Relaxed structures from a DFT study of an adlayer of PF3 on Mo/Si-terminated tetragonal MoSi2(110)

They can include metastable forms and reference structures, such as a clean host or a free molecule. Learned potentials proposed many of the starting structures, and made any amorphous part.

A slab (F12Mo28P4Si56), relaxed in rev-vdW-DF2 with the first 42 atoms held:
100
Lattice="12.0174 0 0 -6.0044 10.4182 0 0 0 25" pbc="T T F"
Si 10.746 0.245 6
Mo 8.155 0.744 6
Si 5.564 1.243 6
Si 3.021 1.733 6
Mo 0.43 2.232 6
Si 9.857 2.732 6
Si 7.314 3.222 6
Mo 4.723 3.721 6
Si 2.132 4.22 6
Si -0.411 4.71 6
Mo -3.002 5.209 6
Si 6.424 5.708 6
Si 3.881 6.198 6
Mo 1.29 6.697 6
Si -1.301 7.197 6
Si -3.844 7.686 6
Mo 5.583 8.186 6
Si 2.992 8.685 6
Si 0.449 9.175 6
Mo -2.142 9.674 6
Si -4.733 10.173 6
Mo 0 0 8.274
Si 9.426 0.499 8.274
Si 6.884 0.989 8.274
Mo 4.293 1.488 8.274
Si 1.702 1.988 8.274
Si -0.841 2.477 8.274
Mo 8.585 2.977 8.274
Si 5.994 3.476 8.274
Si 3.451 3.966 8.274
Mo 0.86 4.465 8.274
Si -1.731 4.964 8.274
Si 7.744 5.454 8.274
Mo 5.153 5.953 8.274
Si 2.562 6.452 8.274
Si 0.019 6.942 8.274
Mo -2.572 7.441 8.274
Si 6.854 7.941 8.274
Si 4.312 8.431 8.274
Mo 1.721 8.93 8.274
Si -0.871 9.429 8.274
Si -3.413 9.919 8.274
Mo 8.151 0.743 10.549
Mo 0.435 2.232 10.55
Mo 4.722 3.722 10.507
Mo 9.01 5.19 10.531
Mo 5.59 8.204 10.529
Mo -2.141 9.673 10.506
Si 10.737 0.25 10.559
Si 5.562 1.243 10.565
Si 3.025 1.735 10.566
Si 9.866 2.726 10.557
Si 7.296 3.22 10.559
Si 2.148 4.22 10.559
Si -0.425 4.711 10.561
Si 6.425 5.709 10.563
Si 3.887 6.202 10.567
Mo 1.29 6.697 10.554
Si -1.304 7.192 10.569
Si -3.845 7.687 10.566
Si 3.007 8.684 10.56
Si 0.433 9.173 10.556
Si -4.717 10.174 10.558
Mo 4.293 1.487 12.709
Mo 5.16 5.966 12.71
Mo -2.578 7.434 12.71
Mo 0.009 0.018 12.778
Si 9.417 0.511 12.843
Si 6.873 0.98 12.826
Si 1.714 1.993 12.829
Si -0.826 2.482 12.842
Mo 8.572 2.966 12.777
Si 5.958 3.494 12.835
Si 3.498 3.956 12.831
Mo 0.87 4.472 12.78
Si 7.754 5.467 12.817
Si 2.569 6.46 12.827
Si 0.019 6.94 12.839
Si 6.841 7.939 12.83
Si 4.34 8.409 12.843
Mo 1.719 8.929 12.777
Si -0.916 9.438 12.829
Si -3.374 9.901 12.827
Si -1.762 4.992 12.851
P 8.48 3.147 15.123
P 0.975 4.472 15.131
P 1.672 8.993 15.124
P -5.897 10.331 15.135
F 7.678 4.346 15.796
F 1.477 0.239 15.868
F 0.796 3.127 15.949
F 2.313 4.926 15.855
F 5.838 8.964 15.891
F 0.458 9.695 15.869
F 2.839 9.703 15.927
F 11.193 0.819 16.031
F 7.828 1.997 15.996
F 9.805 3.323 15.97
F -0.033 5.348 15.981
F 1.661 7.661 15.981

A slab (F12Mo28P4Si56), relaxed in rev-vdW-DF2 with the first 42 atoms held:
100
Lattice="12.0174 0 0 -6.0044 10.4182 0 0 0 25" pbc="T T F"
Si 10.746 0.245 6
Mo 8.155 0.744 6
Si 5.564 1.243 6
Si 3.021 1.733 6
Mo 0.43 2.232 6
Si 9.857 2.732 6
Si 7.314 3.222 6
Mo 4.723 3.721 6
Si 2.132 4.22 6
Si -0.411 4.71 6
Mo -3.002 5.209 6
Si 6.424 5.708 6
Si 3.881 6.198 6
Mo 1.29 6.697 6
Si -1.301 7.197 6
Si -3.844 7.686 6
Mo 5.583 8.186 6
Si 2.992 8.685 6
Si 0.449 9.175 6
Mo -2.142 9.674 6
Si -4.733 10.173 6
Mo 0 0 8.274
Si 9.426 0.499 8.274
Si 6.884 0.989 8.274
Mo 4.293 1.488 8.274
Si 1.702 1.988 8.274
Si -0.841 2.477 8.274
Mo 8.585 2.977 8.274
Si 5.994 3.476 8.274
Si 3.451 3.966 8.274
Mo 0.86 4.465 8.274
Si -1.731 4.964 8.274
Si 7.744 5.454 8.274
Mo 5.153 5.953 8.274
Si 2.562 6.452 8.274
Si 0.019 6.942 8.274
Mo -2.572 7.441 8.274
Si 6.854 7.941 8.274
Si 4.312 8.431 8.274
Mo 1.721 8.93 8.274
Si -0.871 9.429 8.274
Si -3.413 9.919 8.274
Mo 8.154 0.728 10.53
Mo 0.425 2.233 10.505
Mo -2.994 5.226 10.53
Mo 1.293 6.713 10.528
Mo 5.581 8.168 10.528
Si 10.745 0.244 10.565
Si 5.578 1.239 10.56
Si 3.004 1.734 10.557
Si 9.861 2.732 10.564
Si 7.319 3.222 10.568
Mo 4.723 3.719 10.55
Si 2.125 4.219 10.565
Si -0.413 4.714 10.569
Si 6.439 5.703 10.557
Si 3.866 6.198 10.559
Si -1.287 7.199 10.563
Si -3.857 7.689 10.559
Si 3.006 8.68 10.559
Si 0.438 9.178 10.558
Mo -2.149 9.676 10.55
Si -4.738 10.174 10.569
Mo 8.592 2.984 12.71
Mo 0.858 4.467 12.712
Mo 6.005 10.412 12.711
Si 9.421 0.534 12.824
Si 6.92 1.008 12.845
Mo 4.285 1.494 12.778
Si 1.649 1.994 12.818
Si -0.815 2.47 12.824
Si 5.994 3.481 12.837
Si 3.44 3.959 12.817
Si -1.746 4.954 12.831
Si 7.778 5.435 12.831
Mo 5.145 5.933 12.774
Si 2.533 6.449 12.843
Mo -2.567 7.455 12.778
Si 6.82 7.962 12.845
Si 4.336 8.441 12.832
Mo 1.729 8.939 12.775
Si -0.874 9.437 12.838
Si -3.417 9.911 12.841
Si 0.049 6.919 12.852
P 4.174 1.587 15.127
P 5.142 5.934 15.127
P -2.559 7.353 15.131
P 1.852 9.056 15.129
F 2.986 2.386 15.817
F 3.149 9.66 15.82
F 4.006 5.168 15.926
F 6.379 5.33 15.915
F -2.668 5.961 15.884
F 5.049 7.294 15.936
F -1.31 7.888 15.947
F 0.802 9.913 15.95
F 4.012 0.271 15.992
F 5.356 2.232 15.963
F 1.77 7.739 16.005
F -3.687 8.101 15.958

A slab (F15Mo28P5Si56), relaxed in rev-vdW-DF2 with the first 42 atoms held:
104
Lattice="12.0174 0 0 -6.0044 10.4182 0 0 0 25" pbc="T T F"
Si 10.746 0.245 6
Mo 8.155 0.744 6
Si 5.564 1.243 6
Si 3.021 1.733 6
Mo 0.43 2.232 6
Si 9.857 2.732 6
Si 7.314 3.222 6
Mo 4.723 3.721 6
Si 2.132 4.22 6
Si -0.411 4.71 6
Mo -3.002 5.209 6
Si 6.424 5.708 6
Si 3.881 6.198 6
Mo 1.29 6.697 6
Si -1.301 7.197 6
Si -3.844 7.686 6
Mo 5.583 8.186 6
Si 2.992 8.685 6
Si 0.449 9.175 6
Mo -2.142 9.674 6
Si -4.733 10.173 6
Mo 0 0 8.274
Si 9.426 0.499 8.274
Si 6.884 0.989 8.274
Mo 4.293 1.488 8.274
Si 1.702 1.988 8.274
Si -0.841 2.477 8.274
Mo 8.585 2.977 8.274
Si 5.994 3.476 8.274
Si 3.451 3.966 8.274
Mo 0.86 4.465 8.274
Si -1.731 4.964 8.274
Si 7.744 5.454 8.274
Mo 5.153 5.953 8.274
Si 2.562 6.452 8.274
Si 0.019 6.942 8.274
Mo -2.572 7.441 8.274
Si 6.854 7.941 8.274
Si 4.312 8.431 8.274
Mo 1.721 8.93 8.274
Si -0.871 9.429 8.274
Si -3.413 9.919 8.274
Mo 8.147 0.726 10.529
Mo 0.43 2.232 10.548
Mo 4.73 3.739 10.526
Mo -2.999 5.224 10.524
Mo 1.291 6.695 10.543
Mo 5.582 8.187 10.545
Mo -2.146 9.659 10.527
Si 10.731 0.247 10.561
Si 5.567 1.244 10.565
Si 3.025 1.737 10.565
Si 9.852 2.73 10.564
Si 7.311 3.223 10.565
Si 2.148 4.217 10.559
Si -0.427 4.71 10.559
Si 6.439 5.71 10.562
Si 3.872 6.203 10.557
Si -1.291 7.193 10.556
Si -3.855 7.69 10.556
Si 3.001 8.68 10.559
Si 0.434 9.173 10.559
Si -4.719 10.172 10.562
Mo 4.297 1.496 12.706
Mo 8.581 2.975 12.705
Mo 0.002 0.012 12.779
Si 9.397 0.53 12.834
Si 6.902 1.006 12.833
Si 1.706 1.999 12.829
Si -0.844 2.48 12.827
Si 5.978 3.468 12.835
Si 3.486 3.943 12.833
Mo 0.859 4.463 12.774
Si -1.769 4.954 12.842
Si 7.769 5.425 12.842
Mo 5.157 5.969 12.774
Si 2.552 6.46 12.837
Si 0.02 6.943 12.83
Mo -2.571 7.443 12.769
Si 6.851 7.952 12.833
Si 4.322 8.434 12.84
Mo 1.714 8.92 12.776
Si -0.89 9.466 12.836
Si -3.376 9.935 12.841
P 0.023 0.1 15.136
P 0.877 4.514 15.121
P 5.208 5.905 15.13
P -2.553 7.512 15.129
P 1.711 9.101 15.127
F 0.682 10.074 15.844
F 1.335 0.571 15.889
F 11.019 1.038 15.898
F 4.986 4.54 15.906
F 2.205 4.9 15.892
F -0.095 5.486 15.905
F 6.533 6.315 15.895
F -1.281 8.066 15.892
F -3.607 8.405 15.902
F 2.999 9.633 15.879
F 0.552 3.225 15.976
F -2.742 6.197 15.982
F 4.215 6.792 15.981
F 1.476 7.839 16.045
F 5.776 9.219 15.996

A slab (F15Mo28P5Si56), relaxed in rev-vdW-DF2 with the first 42 atoms held:
104
Lattice="12.0174 0 0 -6.0044 10.4182 0 0 0 25" pbc="T T F"
Si 10.746 0.245 6
Mo 8.155 0.744 6
Si 5.564 1.243 6
Si 3.021 1.733 6
Mo 0.43 2.232 6
Si 9.857 2.732 6
Si 7.314 3.222 6
Mo 4.723 3.721 6
Si 2.132 4.22 6
Si -0.411 4.71 6
Mo -3.002 5.209 6
Si 6.424 5.708 6
Si 3.881 6.198 6
Mo 1.29 6.697 6
Si -1.301 7.197 6
Si -3.844 7.686 6
Mo 5.583 8.186 6
Si 2.992 8.685 6
Si 0.449 9.175 6
Mo -2.142 9.674 6
Si -4.733 10.173 6
Mo 0 0 8.274
Si 9.426 0.499 8.274
Si 6.884 0.989 8.274
Mo 4.293 1.488 8.274
Si 1.702 1.988 8.274
Si -0.841 2.477 8.274
Mo 8.585 2.977 8.274
Si 5.994 3.476 8.274
Si 3.451 3.966 8.274
Mo 0.86 4.465 8.274
Si -1.731 4.964 8.274
Si 7.744 5.454 8.274
Mo 5.153 5.953 8.274
Si 2.562 6.452 8.274
Si 0.019 6.942 8.274
Mo -2.572 7.441 8.274
Si 6.854 7.941 8.274
Si 4.312 8.431 8.274
Mo 1.721 8.93 8.274
Si -0.871 9.429 8.274
Si -3.413 9.919 8.274
Mo 8.152 0.726 10.525
Mo 0.426 2.233 10.545
Mo 4.723 3.702 10.526
Mo -3.003 5.23 10.529
Mo 1.294 6.694 10.545
Mo 5.587 8.201 10.524
Mo -2.14 9.678 10.546
Si 10.729 0.248 10.559
Si 5.579 1.239 10.568
Si 3.012 1.736 10.56
Si 9.852 2.735 10.56
Si 7.312 3.221 10.562
Si 2.146 4.213 10.56
Si -0.428 4.715 10.562
Si 6.428 5.708 10.565
Si 3.884 6.193 10.562
Si -1.289 7.199 10.56
Si -3.858 7.696 10.562
Si 3.006 8.678 10.556
Si 0.44 9.173 10.559
Si -4.723 10.173 10.558
Mo 8.583 2.975 12.702
Mo 5.154 5.95 12.703
Mo 12.008 0.012 12.771
Si 9.402 0.52 12.838
Si 6.936 0.992 12.837
Mo 4.3 1.49 12.785
Si 1.694 1.979 12.84
Si -0.855 2.47 12.819
Si 5.995 3.505 12.82
Si 3.48 3.979 12.828
Mo 0.851 4.454 12.777
Si -1.774 4.954 12.834
Si 7.757 5.433 12.843
Si 2.561 6.433 12.832
Si 0.025 6.929 12.846
Mo -2.573 7.458 12.775
Si 6.812 7.928 12.835
Si 4.326 8.395 12.817
Mo 1.728 8.903 12.773
Si -0.873 9.443 12.849
Si -3.398 9.921 12.845
P 4.553 1.696 15.129
P 0.751 4.273 15.12
P -2.682 7.414 15.129
P 1.813 8.833 15.129
P 5.912 10.309 15.121
F 5.881 1.116 15.786
F 4.641 3.129 15.809
F -0.613 3.879 15.823
F -4.077 7.114 15.832
F 5.162 9.103 15.829
F 1.655 3.202 15.869
F 2.711 7.747 15.851
F 2.337 10.082 15.949
F 11.232 1.049 15.956
F -1.827 6.37 15.957
F 0.494 8.58 15.968
F -2.312 8.687 15.986
F -4.775 10.207 15.967
F 1.103 5.497 16.057
F 3.541 1.068 16.155

A slab (F15Mo28P5Si56), relaxed in rev-vdW-DF2 with the first 42 atoms held:
104
Lattice="12.0174 0 0 -6.0044 10.4182 0 0 0 25" pbc="T T F"
Si 10.746 0.245 6
Mo 8.155 0.744 6
Si 5.564 1.243 6
Si 3.021 1.733 6
Mo 0.43 2.232 6
Si 9.857 2.732 6
Si 7.314 3.222 6
Mo 4.723 3.721 6
Si 2.132 4.22 6
Si -0.411 4.71 6
Mo -3.002 5.209 6
Si 6.424 5.708 6
Si 3.881 6.198 6
Mo 1.29 6.697 6
Si -1.301 7.197 6
Si -3.844 7.686 6
Mo 5.583 8.186 6
Si 2.992 8.685 6
Si 0.449 9.175 6
Mo -2.142 9.674 6
Si -4.733 10.173 6
Mo 0 0 8.274
Si 9.426 0.499 8.274
Si 6.884 0.989 8.274
Mo 4.293 1.488 8.274
Si 1.702 1.988 8.274
Si -0.841 2.477 8.274
Mo 8.585 2.977 8.274
Si 5.994 3.476 8.274
Si 3.451 3.966 8.274
Mo 0.86 4.465 8.274
Si -1.731 4.964 8.274
Si 7.744 5.454 8.274
Mo 5.153 5.953 8.274
Si 2.562 6.452 8.274
Si 0.019 6.942 8.274
Mo -2.572 7.441 8.274
Si 6.854 7.941 8.274
Si 4.312 8.431 8.274
Mo 1.721 8.93 8.274
Si -0.871 9.429 8.274
Si -3.413 9.919 8.274
Mo 8.157 0.741 10.547
Mo 0.431 2.232 10.542
Mo 4.72 3.706 10.523
Mo 9.008 5.191 10.526
Mo 1.291 6.698 10.546
Mo 5.591 8.201 10.526
Mo -2.138 9.692 10.527
Si 10.74 0.248 10.561
Si 5.577 1.242 10.557
Si 3.009 1.738 10.561
Si 9.868 2.725 10.559
Si 7.301 3.219 10.558
Si 2.146 4.217 10.554
Si -0.427 4.71 10.559
Si 6.43 5.705 10.566
Si 3.885 6.199 10.562
Si -1.306 7.195 10.559
Si -3.845 7.686 10.562
Si 3.007 8.682 10.556
Si 0.434 9.178 10.562
Si -4.719 10.175 10.564
Mo 5.157 5.951 12.702
Mo -2.574 7.437 12.702
Si 9.423 0.486 12.845
Si 6.89 0.983 12.844
Mo 4.294 1.499 12.77
Si 1.682 1.994 12.848
Si -0.827 2.46 12.841
Mo 8.593 2.957 12.773
Si 5.98 3.508 12.833
Si 3.486 3.98 12.827
Mo 0.856 4.476 12.77
Si -1.754 4.989 12.83
Si 7.769 5.455 12.844
Si 2.563 6.448 12.826
Si 0.008 6.946 12.809
Si 6.841 7.912 12.819
Si 4.328 8.39 12.82
Mo 1.716 8.916 12.776
Si -0.913 9.427 12.842
Si -3.387 9.891 12.841
Mo -5.997 10.413 12.784
P 4.222 1.607 15.126
P 8.649 3.003 15.124
P 0.822 4.583 15.117
P 1.618 8.816 15.127
P 6.057 10.044 15.121
F -4.782 9.174 15.747
F 0.108 5.796 15.848
F 0.227 8.555 15.836
F 4.869 9.24 15.805
F 2.846 1.314 15.864
F 9.582 2.004 15.92
F 4.547 2.953 15.888
F 9.097 4.32 15.89
F 2.183 4.635 15.926
F 2.444 7.715 15.912
F 5.122 0.658 16.013
F 7.328 2.744 15.959
F 0.13 3.445 15.967
F 2.048 10.055 16.011
F 0.103 0.794 16.17

A slab (F15Mo28P5Si56), relaxed in rev-vdW-DF2 with the first 42 atoms held:
104
Lattice="12.0174 0 0 -6.0044 10.4182 0 0 0 25" pbc="T T F"
Si 10.746 0.245 6
Mo 8.155 0.744 6
Si 5.564 1.243 6
Si 3.021 1.733 6
Mo 0.43 2.232 6
Si 9.857 2.732 6
Si 7.314 3.222 6
Mo 4.723 3.721 6
Si 2.132 4.22 6
Si -0.411 4.71 6
Mo -3.002 5.209 6
Si 6.424 5.708 6
Si 3.881 6.198 6
Mo 1.29 6.697 6
Si -1.301 7.197 6
Si -3.844 7.686 6
Mo 5.583 8.186 6
Si 2.992 8.685 6
Si 0.449 9.175 6
Mo -2.142 9.674 6
Si -4.733 10.173 6
Mo 0 0 8.274
Si 9.426 0.499 8.274
Si 6.884 0.989 8.274
Mo 4.293 1.488 8.274
Si 1.702 1.988 8.274
Si -0.841 2.477 8.274
Mo 8.585 2.977 8.274
Si 5.994 3.476 8.274
Si 3.451 3.966 8.274
Mo 0.86 4.465 8.274
Si -1.731 4.964 8.274
Si 7.744 5.454 8.274
Mo 5.153 5.953 8.274
Si 2.562 6.452 8.274
Si 0.019 6.942 8.274
Mo -2.572 7.441 8.274
Si 6.854 7.941 8.274
Si 4.312 8.431 8.274
Mo 1.721 8.93 8.274
Si -0.871 9.429 8.274
Si -3.413 9.919 8.274
Mo 8.147 0.726 10.527
Mo 0.43 2.233 10.546
Mo 4.73 3.737 10.527
Mo -2.999 5.228 10.528
Mo 1.292 6.695 10.548
Mo 5.583 8.185 10.543
Mo -2.146 9.66 10.524
Si 10.73 0.245 10.56
Si 5.569 1.241 10.566
Si 3.024 1.735 10.562
Si 9.851 2.731 10.56
Si 7.311 3.222 10.562
Si 2.146 4.218 10.557
Si -0.426 4.714 10.563
Si 6.437 5.71 10.565
Si 3.874 6.201 10.561
Si -1.289 7.196 10.558
Si -3.856 7.692 10.562
Si 3.003 8.679 10.561
Si 0.436 9.173 10.559
Si -4.72 10.171 10.555
Mo 4.295 1.487 12.702
Mo 8.582 2.974 12.703
Mo -0.006 0.013 12.772
Si 9.403 0.525 12.829
Si 6.907 0.992 12.845
Si 1.701 1.984 12.826
Si -0.854 2.482 12.81
Si 5.979 3.448 12.819
Si 3.467 3.927 12.822
Mo 0.854 4.453 12.778
Si -1.775 4.963 12.842
Si 7.768 5.427 12.842
Mo 5.158 5.949 12.786
Si 2.557 6.44 12.845
Si 0.026 6.938 12.845
Mo -2.573 7.453 12.772
Si 6.835 7.949 12.85
Si 4.325 8.413 12.843
Mo 1.727 8.912 12.775
Si -0.887 9.462 12.834
Si -3.38 9.934 12.828
P -0.04 0.127 15.12
P 0.754 4.355 15.13
P 5.192 5.581 15.124
P -2.632 7.556 15.129
P 1.786 8.967 15.128
F 11.247 1.333 15.846
F -0.637 4.091 15.838
F 6.355 4.693 15.752
F 3.991 4.8 15.811
F 1.321 0.202 15.928
F 1.582 3.256 15.917
F -3.989 7.214 15.88
F 2.712 7.963 15.926
F -2.347 8.912 15.89
F 2.247 10.283 15.888
F 1.181 5.595 16.013
F -1.69 6.638 16.006
F 0.463 8.724 15.965
F 5.299 9.401 15.975
F 5.272 6.754 16.168

A slab (F18Mo28P6Si56), relaxed in rev-vdW-DF2 with the first 42 atoms held:
108
Lattice="12.0174 0 0 -6.0044 10.4182 0 0 0 25" pbc="T T F"
Si 10.746 0.245 6
Mo 8.155 0.744 6
Si 5.564 1.243 6
Si 3.021 1.733 6
Mo 0.43 2.232 6
Si 9.857 2.732 6
Si 7.314 3.222 6
Mo 4.723 3.721 6
Si 2.132 4.22 6
Si -0.411 4.71 6
Mo -3.002 5.209 6
Si 6.424 5.708 6
Si 3.881 6.198 6
Mo 1.29 6.697 6
Si -1.301 7.197 6
Si -3.844 7.686 6
Mo 5.583 8.186 6
Si 2.992 8.685 6
Si 0.449 9.175 6
Mo -2.142 9.674 6
Si -4.733 10.173 6
Mo 0 0 8.274
Si 9.426 0.499 8.274
Si 6.884 0.989 8.274
Mo 4.293 1.488 8.274
Si 1.702 1.988 8.274
Si -0.841 2.477 8.274
Mo 8.585 2.977 8.274
Si 5.994 3.476 8.274
Si 3.451 3.966 8.274
Mo 0.86 4.465 8.274
Si -1.731 4.964 8.274
Si 7.744 5.454 8.274
Mo 5.153 5.953 8.274
Si 2.562 6.452 8.274
Si 0.019 6.942 8.274
Mo -2.572 7.441 8.274
Si 6.854 7.941 8.274
Si 4.312 8.431 8.274
Mo 1.721 8.93 8.274
Si -0.871 9.429 8.274
Si -3.413 9.919 8.274
Mo 8.153 0.726 10.525
Mo 0.426 2.235 10.544
Mo 4.729 3.721 10.545
Mo -2.998 5.229 10.527
Mo 1.293 6.697 10.541
Mo 5.584 8.187 10.545
Mo -2.141 9.677 10.54
Si 10.73 0.248 10.56
Si 5.583 1.242 10.561
Si 3.011 1.738 10.555
Si 9.855 2.731 10.561
Si 7.317 3.221 10.561
Si 2.144 4.218 10.558
Si -0.427 4.714 10.561
Si 6.441 5.707 10.561
Si 3.873 6.2 10.558
Si -1.288 7.199 10.556
Si -3.853 7.694 10.556
Si 3.004 8.68 10.557
Si 0.44 9.175 10.557
Si -4.722 10.174 10.556
Mo 8.587 2.976 12.697
Mo 0.002 -0.001 12.773
Si 9.399 0.526 12.846
Si 6.924 1.001 12.844
Mo 4.294 1.491 12.771
Si 1.689 1.986 12.829
Si -0.851 2.47 12.83
Si 6.005 3.472 12.83
Si 3.463 3.958 12.831
Mo 0.858 4.458 12.773
Si -1.765 4.947 12.84
Si 7.771 5.422 12.84
Mo 5.156 5.948 12.775
Si 2.552 6.448 12.837
Si 0.023 6.93 12.831
Mo -2.567 7.458 12.769
Si 6.847 7.935 12.83
Si 4.32 8.425 12.83
Mo 1.72 8.913 12.77
Si -0.871 9.434 12.83
Si -3.402 9.913 12.832
P 4.313 1.423 15.12
P 0.809 4.369 15.127
P 5.169 5.844 15.128
P -2.588 7.341 15.121
P 1.717 8.877 15.13
P 5.98 10.36 15.121
F 5.365 0.508 15.869
F 3.035 0.939 15.913
F 1.824 3.439 15.902
F -0.507 3.887 15.863
F 6.21 4.904 15.863
F 3.879 5.359 15.902
F -1.576 6.389 15.876
F -3.883 6.831 15.873
F 2.739 7.953 15.904
F 0.425 8.408 15.909
F -5.018 9.448 15.912
F 4.672 9.89 15.876
F 0.183 1.253 15.973
F 4.591 2.721 15.975
F 1.057 5.664 15.992
F 5.424 7.135 15.997
F -2.344 8.622 16.007
F 1.978 10.198 15.956

A slab (F18Mo28P6Si56), relaxed in rev-vdW-DF2 with the first 42 atoms held:
108
Lattice="12.0174 0 0 -6.0044 10.4182 0 0 0 25" pbc="T T F"
Si 10.746 0.245 6
Mo 8.155 0.744 6
Si 5.564 1.243 6
Si 3.021 1.733 6
Mo 0.43 2.232 6
Si 9.857 2.732 6
Si 7.314 3.222 6
Mo 4.723 3.721 6
Si 2.132 4.22 6
Si -0.411 4.71 6
Mo -3.002 5.209 6
Si 6.424 5.708 6
Si 3.881 6.198 6
Mo 1.29 6.697 6
Si -1.301 7.197 6
Si -3.844 7.686 6
Mo 5.583 8.186 6
Si 2.992 8.685 6
Si 0.449 9.175 6
Mo -2.142 9.674 6
Si -4.733 10.173 6
Mo 0 0 8.274
Si 9.426 0.499 8.274
Si 6.884 0.989 8.274
Mo 4.293 1.488 8.274
Si 1.702 1.988 8.274
Si -0.841 2.477 8.274
Mo 8.585 2.977 8.274
Si 5.994 3.476 8.274
Si 3.451 3.966 8.274
Mo 0.86 4.465 8.274
Si -1.731 4.964 8.274
Si 7.744 5.454 8.274
Mo 5.153 5.953 8.274
Si 2.562 6.452 8.274
Si 0.019 6.942 8.274
Mo -2.572 7.441 8.274
Si 6.854 7.941 8.274
Si 4.312 8.431 8.274
Mo 1.721 8.93 8.274
Si -0.871 9.429 8.274
Si -3.413 9.919 8.274
Mo 8.155 0.747 10.548
Mo 0.431 2.234 10.546
Mo 4.723 3.721 10.548
Mo 9.015 5.192 10.518
Mo 1.289 6.704 10.549
Mo 5.585 8.182 10.549
Mo -2.14 9.693 10.518
Si 10.737 0.246 10.56
Si 5.573 1.245 10.558
Si 3.008 1.741 10.565
Si 9.871 2.727 10.566
Si 7.305 3.223 10.558
Si 2.142 4.221 10.56
Si -0.423 4.711 10.558
Si 6.439 5.701 10.565
Si 3.87 6.201 10.56
Si -1.301 7.2 10.551
Si -3.842 7.686 10.551
Si 3.004 8.685 10.559
Si 0.435 9.185 10.565
Si -4.72 10.174 10.558
Mo -2.572 7.444 12.686
Si 9.42 0.502 12.844
Si 6.893 1.002 12.847
Mo 4.278 1.499 12.776
Mo 8.601 2.971 12.777
Si 5.986 3.469 12.848
Si 3.459 3.968 12.844
Mo 0.856 4.487 12.778
Si -1.735 5.005 12.817
Si 7.796 5.459 12.823
Mo 5.164 5.95 12.78
Si 2.557 6.47 12.844
Si 0.006 6.967 12.812
Si 6.868 7.922 12.813
Si 4.317 8.419 12.844
Mo 1.711 8.938 12.78
Si -0.922 9.429 12.823
Si -3.409 9.883 12.817
Mo 6.019 10.401 12.779
Si 1.679 2 12.852
Si -0.817 2.471 12.852
P 4.096 1.355 15.125
P 8.783 3.121 15.126
P 0.825 4.741 15.12
P 5.389 5.88 15.124
P 1.485 9.014 15.124
P 6.049 10.153 15.12
F 6.854 6.001 15.737
F 0.02 8.895 15.736
F 3.465 0.056 15.787
F 9.416 4.421 15.783
F -0.03 5.918 15.763
F -5.111 8.98 15.767
F 9.678 2.079 15.912
F 3.2 2.399 15.909
F 4.966 4.596 15.945
F 2.165 5.043 15.906
F 4.708 9.849 15.905
F 1.908 10.299 15.942
F 0.563 0.885 16.062
F 5.368 1.436 16.055
F 7.511 3.045 16.055
F 0.292 3.594 16.062
F 4.704 6.948 16.06
F 2.169 7.947 16.063

A slab (F18Mo28P6Si56), relaxed in rev-vdW-DF2 with the first 42 atoms held:
108
Lattice="12.0174 0 0 -6.0044 10.4182 0 0 0 25" pbc="T T F"
Si 10.746 0.245 6
Mo 8.155 0.744 6
Si 5.564 1.243 6
Si 3.021 1.733 6
Mo 0.43 2.232 6
Si 9.857 2.732 6
Si 7.314 3.222 6
Mo 4.723 3.721 6
Si 2.132 4.22 6
Si -0.411 4.71 6
Mo -3.002 5.209 6
Si 6.424 5.708 6
Si 3.881 6.198 6
Mo 1.29 6.697 6
Si -1.301 7.197 6
Si -3.844 7.686 6
Mo 5.583 8.186 6
Si 2.992 8.685 6
Si 0.449 9.175 6
Mo -2.142 9.674 6
Si -4.733 10.173 6
Mo 0 0 8.274
Si 9.426 0.499 8.274
Si 6.884 0.989 8.274
Mo 4.293 1.488 8.274
Si 1.702 1.988 8.274
Si -0.841 2.477 8.274
Mo 8.585 2.977 8.274
Si 5.994 3.476 8.274
Si 3.451 3.966 8.274
Mo 0.86 4.465 8.274
Si -1.731 4.964 8.274
Si 7.744 5.454 8.274
Mo 5.153 5.953 8.274
Si 2.562 6.452 8.274
Si 0.019 6.942 8.274
Mo -2.572 7.441 8.274
Si 6.854 7.941 8.274
Si 4.312 8.431 8.274
Mo 1.721 8.93 8.274
Si -0.871 9.429 8.274
Si -3.413 9.919 8.274
Mo 8.151 0.725 10.525
Mo 0.425 2.233 10.544
Mo 4.727 3.72 10.545
Mo -2.999 5.228 10.527
Mo 1.291 6.696 10.541
Mo 5.583 8.186 10.545
Mo -2.142 9.676 10.54
Si 10.729 0.247 10.561
Si 5.581 1.241 10.561
Si 3.01 1.737 10.556
Si 9.854 2.73 10.561
Si 7.315 3.22 10.561
Si 2.142 4.216 10.558
Si -0.428 4.713 10.561
Si 6.44 5.706 10.561
Si 3.872 6.199 10.558
Si -1.289 7.198 10.556
Si -3.854 7.693 10.556
Si 3.002 8.678 10.557
Si 0.438 9.174 10.557
Si -4.723 10.172 10.556
Mo 8.584 2.974 12.697
Si 9.397 0.524 12.845
Si 6.921 0.999 12.843
Mo 4.291 1.489 12.772
Si 1.686 1.984 12.829
Si -0.853 2.469 12.83
Si 6.003 3.47 12.83
Si 3.461 3.956 12.831
Mo 0.856 4.456 12.774
Si -1.768 4.945 12.841
Si 7.77 5.42 12.841
Mo 5.153 5.945 12.776
Si 2.55 6.447 12.837
Si 0.021 6.929 12.831
Mo -2.569 7.456 12.769
Si 6.845 7.933 12.83
Si 4.318 8.423 12.831
Mo 1.717 8.91 12.771
Si -0.873 9.433 12.831
Si -3.404 9.912 12.833
Mo 6.013 10.415 12.773
P 4.312 1.433 15.122
P 0.807 4.379 15.129
P 5.167 5.854 15.13
P -2.59 7.353 15.122
P 1.715 8.886 15.131
P 5.977 10.37 15.122
F 5.365 0.523 15.874
F 3.035 0.952 15.918
F 1.824 3.452 15.907
F -0.508 3.901 15.869
F 6.208 4.918 15.871
F 3.877 5.374 15.906
F -1.577 6.403 15.881
F -3.885 6.847 15.877
F 2.738 7.965 15.909
F 0.422 8.421 15.912
F -5.021 9.463 15.919
F 4.668 9.904 15.878
F 0.179 1.269 15.967
F 4.589 2.735 15.971
F 1.056 5.678 15.988
F 5.423 7.15 15.993
F -2.345 8.638 16.001
F 1.976 10.21 15.951
